Relaxed surfaces of ZnNi3Cr8 (C2/m)

Miller indices refer to the conventional cell with roughly a = 7.9 Å, b = 5.8 Å, c = 11.9 Å, beta = 90.2°. A slab's termination, or an adsorbate's site, needn't be the most stable one. Unless it was free, the lattice is the bulk crystal's, which may come from another functional.

A (001) slab (16 Cr, 6 Ni and 2 Zn atoms, net moment 0.4 μB), relaxed in r2SCAN:
24
Lattice="5.0308 0 0 1.4963 4.8031 0 0 0 24.8071" pbc="T T F"
Zn 0.86 0.633 7.107
Ni 3.375 0.623 7.359
Ni 1.599 3.037 7.359
Ni 4.115 3.028 7.38
Cr 2.497 1.838 9.247
Cr 5.012 1.835 9.261
Cr 3.242 4.239 9.261
Cr 5.757 4.236 9.254
Cr 4.125 3.036 11.35
Cr 0.863 0.635 11.353
Cr 3.378 0.634 11.352
Cr 1.61 3.037 11.352
Cr 2.495 1.836 13.457
Cr 5.01 1.835 13.455
Cr 3.242 4.237 13.455
Cr 5.757 4.236 13.454
Cr 3.378 0.632 15.546
Cr 1.608 3.037 15.546
Cr 0.863 0.635 15.553
Cr 4.123 3.034 15.56
Ni 2.505 1.844 17.427
Ni 5.022 1.834 17.448
Ni 3.245 4.249 17.448
Zn 5.76 4.238 17.7
